Relaxed point defects in C4Al4Si (Pnnm)

Each is one defect in a periodic cell, named by the atoms that it adds and removes. Nearby atoms may have rearranged, and its site needn't be the most stable one. Unless it was free, the lattice is the bulk crystal's, which may come from another functional.

One Al vacancy (Al63C64Si16, charge -3), relaxed in r2SCAN:
143
Lattice="-5.6887 0 6.5292 -5.6887 0 -6.5292 0 -21.6472 0" pbc="T T T"
Al -6.596 -20.707 -4.956
Al -4.667 -0.868 -5.019
C -6.586 -18.754 -4.9
Al -6.659 -16.208 -4.902
C -6.718 -13.777 -4.893
Al -6.639 -11.851 -4.897
Al -4.735 -9.786 -4.896
C -4.657 -7.85 -4.899
Al -4.711 -5.462 -4.903
C -4.792 -2.864 -4.908
C -5.674 -21.643 -3.296
Al -3.765 -20.679 -3.323
C -3.871 -18.716 -3.265
Si -5.699 -18.26 -3.27
Al -3.797 -16.443 -3.284
C -5.699 -16.34 -3.266
Al -5.681 -14.257 -3.263
C -3.738 -13.72 -3.264
Al -3.789 -11.799 -3.265
C -5.688 -10.805 -3.266
Al -7.589 -9.839 -3.265
C -7.643 -7.91 -3.266
Al -5.698 -7.393 -3.272
C -5.666 -5.315 -3.272
Al -7.566 -5.197 -3.268
Si -5.666 -3.397 -3.285
C -7.495 -2.988 -3.29
Al -7.542 -1.031 -3.315
C -8.444 -0.126 -1.762
Al -6.685 -20.708 -1.651
Al -4.762 -0.935 -1.654
C -6.584 -18.756 -1.636
Al -8.558 -18.363 -1.589
Al -2.838 -18.302 -1.637
Al -6.671 -16.22 -1.636
C -2.87 -16.176 -1.64
C -8.553 -16.141 -1.633
Si -8.541 -14.269 -1.627
Si -2.851 -14.274 -1.64
C -6.712 -13.773 -1.632
Al -6.639 -11.848 -1.632
C -8.532 -10.805 -1.636
C -2.846 -10.812 -1.631
Al -4.735 -9.787 -1.631
C -4.665 -7.848 -1.633
Si -8.52 -7.365 -1.633
Si -2.837 -7.37 -1.633
C -8.506 -5.467 -1.635
Al -4.727 -5.481 -1.633
C -2.83 -5.479 -1.634
Al -2.868 -3.372 -1.628
Al -8.535 -3.314 -1.637
C -4.805 -2.887 -1.639
C -2.867 -0.011 -1.616
C -5.689 -21.636 0
Al -3.805 -20.657 0
C -3.873 -18.701 -0.001
C -9.571 -18.558 -0.001
Si -11.341 -18.256 -0.001
Si -5.703 -18.255 -0.001
Al -9.496 -16.499 0
Al -3.806 -16.418 -0.001
C -5.705 -16.339 -0.001
C -0.03 -16.3 -0.001
Al -11.364 -14.262 -0.001
Al -5.689 -14.257 0
C -9.423 -13.699 -0.001
C -3.735 -13.738 -0.001
Al -9.476 -11.789 -0.001
Al -3.788 -11.81 0
C -5.684 -10.807 0
C -0.001 -10.804 -0.001
Al -7.587 -9.839 0
Al -1.902 -9.841 -0.001
C -7.643 -7.91 0
C -1.956 -7.91 0
Al -5.705 -7.394 0
Al -0.009 -7.393 0
C -11.363 -5.314 0
C -5.68 -5.304 0
Al -7.578 -5.194 0
Al -1.885 -5.213 0
Si -11.365 -3.39 0
Si -5.69 -3.382 0
C -1.836 -2.996 0
C -7.507 -2.918 0
Al -1.926 -1.038 0
Al -7.688 -0.911 -0.001
C -0.145 -0.115 -0.001
C -6.584 -18.756 1.634
Al -8.558 -18.366 1.586
Al -2.838 -18.302 1.635
Al -6.671 -16.22 1.635
C -2.87 -16.176 1.638
C -8.553 -16.14 1.631
Si -8.541 -14.268 1.625
Si -2.851 -14.274 1.639
C -6.712 -13.773 1.631
Al -6.639 -11.848 1.632
C -8.532 -10.805 1.635
C -2.846 -10.811 1.63
Al -4.735 -9.788 1.631
C -4.664 -7.848 1.633
Si -8.521 -7.365 1.632
Si -2.836 -7.37 1.633
C -8.506 -5.466 1.635
Al -4.727 -5.48 1.632
C -2.83 -5.479 1.634
Al -2.868 -3.372 1.628
Al -8.535 -3.313 1.637
C -4.805 -2.887 1.639
C -2.866 -0.011 1.616
Al -6.685 -20.707 1.65
Al -4.761 -0.935 1.654
C -8.443 -0.127 1.761
C -5.674 -21.643 3.296
Al -3.766 -20.679 3.322
C -3.872 -18.716 3.263
Si -5.699 -18.26 3.268
Al -3.797 -16.442 3.282
C -5.7 -16.34 3.265
Al -5.681 -14.257 3.261
C -3.738 -13.72 3.263
Al -3.789 -11.799 3.264
C -5.688 -10.804 3.265
Al -7.589 -9.839 3.265
C -7.643 -7.91 3.266
Al -5.698 -7.393 3.27
C -5.666 -5.315 3.272
Al -7.566 -5.197 3.268
Si -5.666 -3.396 3.285
C -7.494 -2.988 3.29
Al -7.542 -1.031 3.315
C -6.586 -18.754 4.899
Al -6.659 -16.207 4.901
C -6.719 -13.777 4.892
Al -6.639 -11.851 4.896
Al -4.735 -9.785 4.895
C -4.657 -7.849 4.898
Al -4.712 -5.467 4.902
C -4.792 -2.863 4.909
Al -6.597 -20.706 4.955
Al -4.667 -0.868 5.018

One Al vacancy (Al63C64Si16, charge -2, atomic moments summing to 0.5 μB), loosely relaxed in r2SCAN:
143
Lattice="-5.6887 0 6.5292 -5.6887 0 -6.5292 0 -21.6472 0" pbc="T T T"
Al -4.671 -0.87 -5.018
Al -6.609 -20.717 -4.947
C -6.586 -18.758 -4.899
Al -6.655 -16.187 -4.894
C -6.718 -13.788 -4.893
Al -6.641 -11.85 -4.893
Al -4.732 -9.793 -4.898
C -4.659 -7.858 -4.898
Al -4.713 -5.476 -4.903
C -4.795 -2.86 -4.909
C -5.679 -21.635 -3.292
Al -3.769 -20.683 -3.316
C -3.874 -18.712 -3.267
Si -5.698 -18.258 -3.27
Al -3.801 -16.425 -3.267
C -5.697 -16.337 -3.267
Al -5.679 -14.253 -3.263
C -3.734 -13.731 -3.263
Al -3.789 -11.801 -3.263
C -5.687 -10.822 -3.265
Al -7.59 -9.844 -3.265
C -7.644 -7.919 -3.265
Al -5.7 -7.397 -3.27
C -5.667 -5.318 -3.272
Al -7.567 -5.199 -3.268
Si -5.666 -3.398 -3.285
C -7.497 -2.987 -3.287
Al -7.548 -1.033 -3.305
C -8.452 -0.104 -1.753
Al -4.763 -0.94 -1.653
Al -6.684 -20.707 -1.649
C -6.585 -18.748 -1.632
Al -8.54 -18.308 -1.623
Al -2.839 -18.305 -1.635
C -8.543 -16.158 -1.64
Al -6.653 -16.215 -1.634
C -2.862 -16.178 -1.634
Si -8.525 -14.261 -1.645
Si -2.852 -14.276 -1.634
C -6.708 -13.78 -1.634
Al -6.635 -11.846 -1.631
C -8.533 -10.828 -1.632
C -2.845 -10.825 -1.632
Al -4.735 -9.789 -1.632
C -4.665 -7.853 -1.633
Si -8.52 -7.372 -1.632
Si -2.836 -7.375 -1.634
C -8.508 -5.473 -1.635
Al -4.727 -5.486 -1.633
C -2.829 -5.484 -1.634
Al -2.869 -3.374 -1.629
Al -8.54 -3.324 -1.636
C -4.806 -2.887 -1.638
C -2.867 -0.005 -1.618
C -5.691 -21.628 -0.001
Al -3.808 -20.662 -0.001
C -3.874 -18.702 -0.001
C -9.586 -18.521 0
Si -5.698 -18.254 0
Si -0.02 -18.245 -0.001
Al -3.802 -16.419 0
Al -9.49 -16.296 -0.001
C -5.698 -16.336 0
C -0.016 -16.313 0
Al -5.683 -14.255 -0.001
Al -0.002 -14.23 0
C -9.419 -13.743 -0.001
C -3.733 -13.74 -0.001
Al -9.474 -11.809 0
Al -3.787 -11.808 -0.001
C -11.375 -10.829 0
C -5.684 -10.82 0
Al -7.591 -9.845 0
Al -1.901 -9.846 -0.001
C -7.643 -7.919 0
C -1.955 -7.92 0
Al -5.706 -7.397 0
Al -0.011 -7.398 0
C -11.362 -5.317 -0.001
C -5.681 -5.308 0
Al -7.579 -5.203 0
Al -1.885 -5.216 -0.001
Si -11.365 -3.393 -0.001
Si -5.692 -3.384 -0.001
C -1.836 -2.993 -0.001
C -7.51 -2.917 -0.001
Al -1.924 -1.039 0
Al -7.69 -0.915 0
C -0.139 -0.093 0
Al -6.684 -20.707 1.648
C -6.585 -18.749 1.632
Al -8.54 -18.308 1.622
Al -2.84 -18.305 1.634
C -8.543 -16.158 1.64
Al -6.652 -16.215 1.633
C -2.862 -16.178 1.633
Si -8.525 -14.262 1.644
Si -2.852 -14.276 1.633
C -6.708 -13.78 1.632
Al -6.635 -11.846 1.63
C -8.532 -10.828 1.631
C -2.845 -10.825 1.632
Al -4.735 -9.789 1.631
C -4.664 -7.854 1.632
Si -8.52 -7.372 1.632
Si -2.836 -7.375 1.633
C -8.508 -5.473 1.634
Al -4.727 -5.485 1.632
C -2.829 -5.484 1.633
Al -2.869 -3.374 1.628
Al -8.54 -3.323 1.635
C -4.806 -2.888 1.637
C -2.868 -0.005 1.618
Al -4.764 -0.94 1.652
C -8.452 -0.104 1.752
C -5.679 -21.635 3.291
Al -3.769 -20.683 3.316
C -3.874 -18.712 3.266
Si -5.698 -18.258 3.269
Al -3.802 -16.425 3.267
C -5.697 -16.337 3.266
Al -5.679 -14.253 3.262
C -3.734 -13.731 3.262
Al -3.789 -11.801 3.262
C -5.687 -10.822 3.264
Al -7.59 -9.844 3.264
C -7.644 -7.919 3.264
Al -5.7 -7.397 3.269
C -5.667 -5.318 3.271
Al -7.567 -5.199 3.267
Si -5.666 -3.398 3.284
C -7.497 -2.987 3.286
Al -7.548 -1.033 3.304
Al -6.609 -20.717 4.946
C -6.586 -18.758 4.898
Al -6.655 -16.186 4.893
C -6.718 -13.788 4.892
Al -6.641 -11.85 4.893
Al -4.732 -9.793 4.898
C -4.659 -7.857 4.898
Al -4.713 -5.479 4.901
C -4.795 -2.859 4.908
Al -4.671 -0.87 5.017

One Si vacancy (Al64C64Si15, charge -4), loosely relaxed in r2SCAN:
143
Lattice="-5.6887 0 6.5292 -5.6887 0 -6.5292 0 -21.6472 0" pbc="T T T"
Al -6.638 -20.645 -4.895
C -6.51 -18.742 -4.937
Al -6.657 -16.143 -4.889
C -6.716 -13.81 -4.887
Al -6.644 -11.889 -4.875
Al -4.739 -9.798 -4.899
C -4.669 -7.834 -4.901
Al -4.732 -5.514 -4.898
C -4.805 -2.903 -4.897
Al -4.749 -0.955 -4.895
Al -3.778 -20.618 -3.267
Si -5.709 -18.252 -3.316
C -3.745 -13.762 -3.252
Al -3.792 -11.84 -3.27
C -5.687 -10.753 -3.274
Al -7.61 -9.839 -3.28
C -7.651 -7.895 -3.263
Al -5.707 -7.414 -3.269
C -5.678 -5.32 -3.263
Al -7.575 -5.244 -3.264
Si -5.679 -3.413 -3.26
C -7.504 -2.958 -3.259
C -5.681 -0.026 -3.265
C -3.907 -18.716 -3.24
C -5.709 -16.34 -3.248
Al -3.802 -16.347 -3.249
Al -5.725 -14.305 -3.177
Al -7.561 -0.99 -3.238
C -6.733 -18.732 -1.885
Al -8.593 -18.291 -1.671
Si -8.457 -14.295 -1.65
C -2.832 -0.046 -1.653
Al -6.598 -20.553 -1.604
Al -2.776 -18.287 -1.645
C -8.494 -16.185 -1.648
C -2.874 -16.187 -1.588
Si -2.881 -14.299 -1.584
C -6.732 -13.625 -1.642
Al -6.645 -11.768 -1.633
C -8.559 -10.76 -1.629
C -2.849 -10.779 -1.644
Al -4.725 -9.778 -1.645
C -4.661 -7.825 -1.637
Si -8.533 -7.37 -1.633
Si -2.833 -7.371 -1.631
C -8.524 -5.468 -1.633
Al -4.727 -5.529 -1.632
C -2.829 -5.467 -1.632
Al -8.547 -3.365 -1.628
Al -2.861 -3.354 -1.638
C -4.804 -2.888 -1.63
Al -4.746 -0.933 -1.632
C -8.535 -0.04 -1.618
Al -6.577 -16.706 -1.509
Al -9.474 -20.634 0
Al -3.809 -20.541 0
C -9.555 -18.724 0
C -3.629 -18.727 0
Si -11.36 -18.217 -0.002
Al -3.959 -16.723 -0.001
C -11.364 -16.317 0
Al -9.448 -16.291 -0.001
C -5.702 -16.115 0
Al -11.361 -14.255 0.001
Al -5.729 -14.23 -0.001
C -9.406 -13.763 -0.001
C -3.727 -13.652 -0.001
Al -9.464 -11.839 0
Al -3.795 -11.772 0
C -0.003 -10.803 0
C -5.685 -10.711 0
Al -1.884 -9.865 0
Al -7.619 -9.822 -0.001
C -7.654 -7.884 0
C -1.96 -7.914 0
Al -5.704 -7.423 -0.001
Al -0.021 -7.41 -0.001
C -11.372 -5.319 0
Al -7.574 -5.258 0
C -5.676 -5.322 0
Al -1.889 -5.224 0
Si -11.37 -3.412 0
Si -5.679 -3.414 0
C -7.503 -2.956 0
C -1.82 -2.955 -0.001
Al -7.564 -0.987 0
Al -1.897 -0.989 -0.001
C -5.689 -0.008 0
C -0.007 -0.032 -0.001
Al -6.578 -16.705 1.508
Al -6.598 -20.553 1.605
Al -2.775 -18.287 1.644
C -8.494 -16.185 1.647
C -2.874 -16.188 1.588
Si -8.458 -14.295 1.65
Si -2.881 -14.3 1.584
C -6.733 -13.625 1.641
Al -6.645 -11.769 1.632
C -8.558 -10.76 1.628
C -2.85 -10.78 1.643
Al -4.725 -9.778 1.644
C -4.661 -7.825 1.636
Si -8.533 -7.369 1.632
Si -2.833 -7.371 1.63
C -8.524 -5.468 1.632
Al -4.727 -5.53 1.632
C -2.829 -5.467 1.631
Al -8.546 -3.365 1.627
Al -2.86 -3.354 1.637
C -4.803 -2.888 1.63
Al -4.745 -0.933 1.632
C -8.534 -0.04 1.618
Al -8.591 -18.291 1.67
C -2.83 -0.046 1.652
C -6.731 -18.731 1.885
C -3.906 -18.717 3.237
C -5.709 -16.341 3.247
Al -3.802 -16.349 3.249
Al -5.725 -14.305 3.176
Al -7.56 -0.99 3.238
Al -3.777 -20.619 3.266
Si -5.708 -18.252 3.317
C -3.745 -13.763 3.252
Al -3.792 -11.841 3.269
C -5.687 -10.754 3.273
Al -7.61 -9.839 3.279
C -7.651 -7.895 3.262
Al -5.706 -7.414 3.268
C -5.678 -5.32 3.262
Al -7.575 -5.245 3.263
Si -5.68 -3.413 3.259
C -7.505 -2.957 3.259
C -5.68 -0.027 3.264
Al -6.639 -20.646 4.893
C -6.512 -18.743 4.936
Al -6.657 -16.142 4.888
C -6.715 -13.811 4.887
Al -6.644 -11.89 4.875
Al -4.739 -9.798 4.898
C -4.669 -7.834 4.9
Al -4.732 -5.514 4.897
C -4.805 -2.904 4.896
Al -4.749 -0.956 4.894

One Si vacancy (Al64C64Si15, charge -3, atomic moments summing to 0.5 μB), loosely relaxed in r2SCAN:
143
Lattice="-5.6887 0 6.5292 -5.6887 0 -6.5292 0 -21.6472 0" pbc="T T T"
C -6.559 -18.751 -4.958
Al -6.63 -20.662 -4.895
Al -6.652 -16.095 -4.891
C -6.714 -13.807 -4.885
Al -6.644 -11.88 -4.875
Al -4.739 -9.799 -4.896
C -4.669 -7.84 -4.9
Al -4.732 -5.521 -4.898
C -4.802 -2.913 -4.898
Al -4.747 -0.973 -4.899
Al -3.784 -20.631 -3.284
C -3.929 -18.726 -3.276
Si -5.732 -18.245 -3.336
C -5.711 -16.338 -3.254
Al -3.807 -16.294 -3.272
C -3.742 -13.766 -3.258
Al -3.793 -11.837 -3.27
C -5.687 -10.766 -3.273
Al -7.61 -9.839 -3.279
C -7.651 -7.899 -3.263
Al -5.707 -7.418 -3.269
Al -7.574 -5.257 -3.264
C -5.678 -5.325 -3.263
Si -5.679 -3.422 -3.261
C -7.505 -2.96 -3.261
C -5.681 -0.027 -3.27
Al -5.725 -14.291 -3.174
Al -7.562 -1.001 -3.241
C -6.714 -18.733 -1.872
Al -8.593 -18.281 -1.651
Al -2.805 -18.24 -1.718
Al -6.606 -20.569 -1.62
C -8.484 -16.183 -1.638
C -2.868 -16.173 -1.61
Si -8.446 -14.288 -1.645
Si -2.879 -14.276 -1.59
C -6.723 -13.629 -1.633
Al -6.643 -11.767 -1.629
C -8.558 -10.772 -1.63
C -2.848 -10.788 -1.644
Al -4.724 -9.778 -1.645
C -4.661 -7.829 -1.637
Si -8.533 -7.374 -1.634
Si -2.832 -7.376 -1.631
C -8.523 -5.472 -1.633
Al -4.727 -5.543 -1.633
C -2.83 -5.473 -1.632
Al -8.543 -3.376 -1.627
Al -2.862 -3.369 -1.638
C -4.804 -2.89 -1.632
Al -4.747 -0.944 -1.637
C -8.532 -0.039 -1.62
C -2.835 -0.027 -1.647
Al -6.569 -16.704 -1.516
C -5.678 -21.63 0
Al -9.481 -20.643 0
Al -3.803 -20.586 0
C -9.573 -18.732 0
C -3.61 -18.708 0
Si -11.373 -18.208 -0.001
Al -3.904 -16.634 0
C -11.37 -16.311 0
Al -9.455 -16.25 0
C -5.683 -16.133 -0.001
Al -11.359 -14.233 0
Al -5.714 -14.23 -0.001
C -9.401 -13.768 -0.001
C -3.722 -13.65 0
Al -9.461 -11.837 0
Al -3.796 -11.766 0
C -0.001 -10.816 0
C -5.685 -10.718 -0.001
Al -1.883 -9.864 0
Al -7.62 -9.824 -0.001
C -7.654 -7.888 0
C -1.959 -7.918 0
Al -5.704 -7.428 -0.001
Al -0.019 -7.414 -0.001
C -11.371 -5.326 -0.001
Al -7.571 -5.277 0
C -5.674 -5.326 0
Al -1.889 -5.234 0
Si -11.37 -3.423 0
Si -5.676 -3.421 0
C -7.498 -2.952 -0.001
C -1.821 -2.962 -0.001
Al -7.562 -0.99 0
Al -1.895 -1.006 -0.001
C -0.007 -0.036 -0.001
Al -6.569 -16.704 1.515
Al -6.605 -20.569 1.62
C -8.484 -16.183 1.638
C -2.868 -16.173 1.61
Si -8.446 -14.287 1.645
Si -2.879 -14.276 1.589
C -6.723 -13.629 1.632
Al -6.643 -11.767 1.628
C -8.558 -10.772 1.629
C -2.849 -10.788 1.644
Al -4.725 -9.778 1.644
C -4.661 -7.829 1.636
Si -8.533 -7.374 1.633
Si -2.832 -7.376 1.63
C -8.523 -5.472 1.632
Al -4.727 -5.544 1.632
C -2.83 -5.473 1.631
Al -8.543 -3.376 1.626
Al -2.861 -3.369 1.637
C -4.802 -2.89 1.631
Al -4.745 -0.943 1.636
C -8.531 -0.039 1.619
C -2.833 -0.027 1.645
Al -8.592 -18.281 1.651
Al -2.805 -18.24 1.717
C -6.714 -18.733 1.872
Al -5.726 -14.291 3.173
Al -7.562 -1.001 3.241
Al -3.783 -20.632 3.282
C -3.928 -18.727 3.275
Si -5.731 -18.245 3.336
C -5.711 -16.339 3.253
Al -3.808 -16.296 3.272
C -3.743 -13.766 3.258
Al -3.794 -11.837 3.269
C -5.687 -10.766 3.272
Al -7.61 -9.839 3.278
C -7.651 -7.899 3.262
Al -5.707 -7.419 3.268
Al -7.575 -5.258 3.263
C -5.678 -5.325 3.262
Si -5.68 -3.422 3.26
C -7.505 -2.96 3.261
C -5.681 -0.028 3.269
Al -6.631 -20.663 4.893
Al -6.652 -16.095 4.89
C -6.713 -13.807 4.885
Al -6.644 -11.881 4.875
Al -4.739 -9.799 4.896
C -4.668 -7.84 4.899
Al -4.732 -5.521 4.897
C -4.803 -2.914 4.897
Al -4.747 -0.974 4.898
C -6.56 -18.752 4.957

One interstitial C atom (Al64C65Si16, charge +2), loosely relaxed in r2SCAN:
145
Lattice="-5.6887 0 6.5292 -5.6887 0 -6.5292 0 -21.6472 0" pbc="T T T"
Al -6.626 -20.706 -4.904
C -6.557 -18.764 -4.905
Al -6.622 -16.068 -4.89
Al -6.628 -11.826 -4.874
Al -4.746 -9.778 -4.889
C -4.671 -7.848 -4.898
Al -4.735 -5.516 -4.897
C -4.801 -2.907 -4.896
Al -4.743 -0.993 -4.895
C -6.675 -13.8 -4.848
C -5.69 -21.632 -3.258
Si -5.691 -18.252 -3.299
Al -3.796 -11.772 -3.255
Al -7.596 -9.822 -3.279
C -7.649 -7.897 -3.268
Al -5.702 -7.41 -3.265
Al -7.575 -5.303 -3.268
C -5.68 -5.326 -3.264
Si -5.688 -3.432 -3.264
C -7.51 -2.954 -3.265
Al -7.581 -1.035 -3.264
Al -3.805 -20.659 -3.248
C -3.876 -18.704 -3.243
Al -3.807 -16.465 -3.228
C -5.701 -16.318 -3.242
C -3.748 -13.737 -3.213
C -5.697 -10.828 -3.249
Al -5.693 -14.247 -3.147
Si -8.59 -14.383 -1.757
C -8.555 -16.218 -1.654
C -8.555 -10.767 -1.65
C -8.535 -21.612 -1.636
C -2.842 -21.638 -1.631
Al -6.634 -20.681 -1.64
C -6.584 -18.716 -1.635
Al -8.566 -18.354 -1.646
Al -2.792 -18.293 -1.633
Al -6.669 -16.465 -1.623
C -2.832 -16.183 -1.627
Si -2.842 -14.277 -1.613
C -2.838 -10.838 -1.633
Al -4.726 -9.773 -1.635
C -4.661 -7.846 -1.637
Si -8.541 -7.371 -1.645
Si -2.839 -7.377 -1.628
C -8.529 -5.475 -1.638
Al -4.73 -5.521 -1.634
C -2.834 -5.479 -1.63
Al -8.539 -3.407 -1.627
Al -2.859 -3.4 -1.638
C -4.806 -2.906 -1.631
Al -4.755 -0.99 -1.628
Al -6.708 -11.731 -1.531
C -6.845 -13.707 -1.431
C -5.69 -21.608 -0.001
Al -9.507 -20.656 -0.001
Al -3.776 -20.661 -0.001
C -9.571 -18.696 -0.001
C -3.838 -18.708 0
Si -5.647 -18.296 0
Si -0.018 -18.223 -0.001
Al -9.471 -16.478 -0.001
Al -3.76 -16.482 -0.001
C -5.679 -16.375 0
C -11.359 -16.287 -0.001
Al -5.571 -14.414 -0.001
Al -11.317 -14.203 0
C -9.168 -13.696 -0.001
C -3.712 -13.733 -0.001
C -7.538 -13.192 -0.001
Al -3.793 -11.776 -0.001
Al -9.377 -11.725 -0.001
C -11.364 -10.858 -0.001
C -5.665 -10.76 0
Al -7.609 -9.752 -0.001
Al -1.894 -9.848 -0.001
C -7.648 -7.85 0
C -1.959 -7.919 -0.001
Al -5.686 -7.411 -0.001
Al -0.017 -7.41 -0.001
Al -7.575 -5.363 -0.001
C -11.368 -5.327 -0.001
C -5.68 -5.327 -0.001
Al -1.885 -5.272 -0.001
Si -11.371 -3.432 -0.001
Si -5.696 -3.435 -0.001
C -1.821 -2.965 -0.001
C -7.509 -2.939 -0.001
Al -7.582 -1.021 0
Al -1.891 -1.047 -0.001
C -11.374 -0.002 -0.001
C -6.845 -13.708 1.43
Al -6.708 -11.732 1.529
C -8.535 -21.611 1.635
C -2.843 -21.638 1.63
Al -6.634 -20.681 1.639
C -6.584 -18.716 1.635
Al -8.566 -18.354 1.645
Al -2.792 -18.293 1.633
Al -6.67 -16.463 1.622
C -2.832 -16.183 1.626
Si -2.842 -14.277 1.612
C -8.555 -10.767 1.648
C -2.838 -10.838 1.632
Al -4.727 -9.773 1.634
C -4.661 -7.846 1.635
Si -8.542 -7.371 1.644
Si -2.838 -7.378 1.626
C -8.529 -5.475 1.636
Al -4.73 -5.521 1.631
C -2.834 -5.479 1.628
Al -8.539 -3.406 1.625
Al -2.86 -3.401 1.635
C -4.806 -2.906 1.629
Al -4.755 -0.991 1.627
C -8.556 -16.218 1.653
Si -8.591 -14.384 1.756
Al -5.693 -14.247 3.145
Al -3.805 -20.659 3.247
C -3.875 -18.704 3.241
Al -3.807 -16.465 3.228
C -5.701 -16.318 3.241
C -3.748 -13.737 3.212
C -5.697 -10.828 3.247
C -5.69 -21.632 3.257
Si -5.69 -18.252 3.297
Al -3.796 -11.772 3.254
Al -7.596 -9.822 3.277
C -7.648 -7.897 3.266
Al -5.702 -7.41 3.263
Al -7.575 -5.303 3.266
C -5.68 -5.326 3.262
Si -5.688 -3.432 3.262
C -7.51 -2.954 3.263
Al -7.581 -1.034 3.262
C -6.675 -13.8 4.846
Al -6.625 -20.706 4.903
C -6.557 -18.764 4.904
Al -6.622 -16.067 4.889
Al -6.628 -11.827 4.872
Al -4.745 -9.778 4.887
C -4.67 -7.849 4.896
Al -4.735 -5.516 4.895
C -4.801 -2.908 4.895
Al -4.744 -0.993 4.893

One interstitial C atom (Al64C65Si16, charge +4), loosely relaxed in r2SCAN:
145
Lattice="-5.6887 0 6.5292 -5.6887 0 -6.5292 0 -21.6472 0" pbc="T T T"
Al -6.625 -20.693 -4.903
C -6.557 -18.734 -4.904
Al -6.635 -16.159 -4.883
Al -6.64 -11.809 -4.879
Al -4.745 -9.747 -4.878
C -4.67 -7.836 -4.895
Al -4.734 -5.46 -4.896
C -4.802 -2.894 -4.896
Al -4.748 -0.983 -4.894
C -6.681 -13.783 -4.832
C -5.692 -21.606 -3.258
Si -5.692 -18.262 -3.29
C -5.695 -10.825 -3.25
Al -7.609 -9.774 -3.294
C -7.648 -7.867 -3.268
Al -5.699 -7.373 -3.264
Al -7.576 -5.273 -3.267
C -5.681 -5.304 -3.262
Si -5.689 -3.412 -3.261
C -7.51 -2.935 -3.263
Al -7.581 -1.022 -3.266
Al -3.808 -20.661 -3.247
C -3.879 -18.694 -3.242
Al -3.804 -16.511 -3.225
C -5.702 -16.309 -3.228
Al -5.669 -14.286 -3.191
C -3.758 -13.707 -3.177
Al -3.789 -11.746 -3.243
Si -8.627 -14.361 -1.83
C -8.559 -16.182 -1.66
C -8.538 -21.585 -1.636
C -2.841 -21.61 -1.631
Al -6.636 -20.681 -1.637
C -6.589 -18.703 -1.633
Al -8.572 -18.392 -1.647
Al -2.8 -18.316 -1.63
Al -6.682 -16.517 -1.617
C -2.841 -16.182 -1.625
Si -2.834 -14.284 -1.605
Al -6.648 -11.645 -1.622
C -8.544 -10.784 -1.644
C -2.837 -10.815 -1.631
Al -4.709 -9.728 -1.622
C -4.66 -7.82 -1.634
Si -8.542 -7.345 -1.644
Si -2.837 -7.345 -1.626
C -8.529 -5.455 -1.637
Al -4.728 -5.477 -1.632
C -2.832 -5.455 -1.63
Al -8.538 -3.384 -1.627
Al -2.857 -3.38 -1.637
C -4.805 -2.891 -1.63
Al -4.755 -0.982 -1.628
C -6.895 -13.646 -1.342
C -11.376 -21.621 -0.001
C -5.692 -21.588 -0.001
Al -9.509 -20.657 -0.001
Al -3.782 -20.664 -0.001
C -9.571 -18.68 -0.001
C -3.844 -18.703 -0.001
Si -5.647 -18.302 0
Si -0.011 -18.227 -0.001
Al -9.463 -16.498 -0.001
Al -3.76 -16.52 -0.001
C -5.683 -16.356 -0.001
C -11.355 -16.274 -0.001
Al -5.494 -14.41 -0.001
Al -0.042 -14.248 -0.001
C -3.676 -13.71 -0.001
C -9.065 -13.647 -0.001
C -7.562 -13.567 -0.001
Al -3.781 -11.756 -0.001
Al -9.463 -11.655 0
C -11.363 -10.862 -0.002
C -5.681 -10.781 0
Al -1.9 -9.813 -0.002
Al -7.605 -9.738 -0.001
C -1.953 -7.896 -0.001
C -7.648 -7.84 0
Al -5.688 -7.373 0
Al -0.012 -7.377 0
C -11.368 -5.306 -0.001
Al -7.577 -5.325 -0.001
C -5.682 -5.305 -0.001
Al -1.885 -5.247 -0.001
Si -11.374 -3.411 -0.001
Si -5.697 -3.414 -0.001
C -7.51 -2.921 -0.001
C -1.821 -2.944 -0.001
Al -7.584 -1.011 -0.001
Al -1.89 -1.031 0
C -6.895 -13.647 1.341
C -8.539 -21.585 1.635
C -2.842 -21.61 1.63
Al -6.636 -20.682 1.636
C -6.589 -18.704 1.631
Al -8.572 -18.392 1.645
Al -2.801 -18.316 1.629
Al -6.681 -16.516 1.615
C -2.841 -16.182 1.624
Si -2.834 -14.284 1.603
Al -6.649 -11.646 1.621
C -8.544 -10.783 1.643
C -2.836 -10.815 1.628
Al -4.708 -9.728 1.621
C -4.659 -7.82 1.633
Si -8.542 -7.345 1.643
Si -2.836 -7.345 1.624
C -8.528 -5.456 1.635
Al -4.728 -5.477 1.63
C -2.832 -5.455 1.628
Al -8.538 -3.385 1.625
Al -2.857 -3.38 1.635
C -4.805 -2.891 1.628
Al -4.756 -0.982 1.627
C -8.559 -16.183 1.658
Si -8.627 -14.361 1.828
Al -3.808 -20.661 3.246
C -3.879 -18.693 3.241
Al -3.804 -16.51 3.224
C -5.702 -16.309 3.226
Al -5.668 -14.286 3.189
C -3.758 -13.706 3.175
Al -3.788 -11.745 3.241
C -5.695 -10.825 3.249
C -5.692 -21.606 3.257
Si -5.692 -18.261 3.288
Al -7.609 -9.774 3.293
C -7.648 -7.867 3.267
Al -5.7 -7.373 3.263
Al -7.576 -5.273 3.265
C -5.681 -5.304 3.261
Si -5.689 -3.412 3.26
C -7.51 -2.935 3.262
Al -7.581 -1.022 3.265
C -6.682 -13.782 4.83
Al -6.625 -20.693 4.902
C -6.556 -18.734 4.903
Al -6.635 -16.159 4.881
Al -6.641 -11.809 4.876
Al -4.745 -9.746 4.876
C -4.669 -7.835 4.894
Al -4.734 -5.46 4.895
C -4.801 -2.893 4.894
Al -4.748 -0.982 4.893
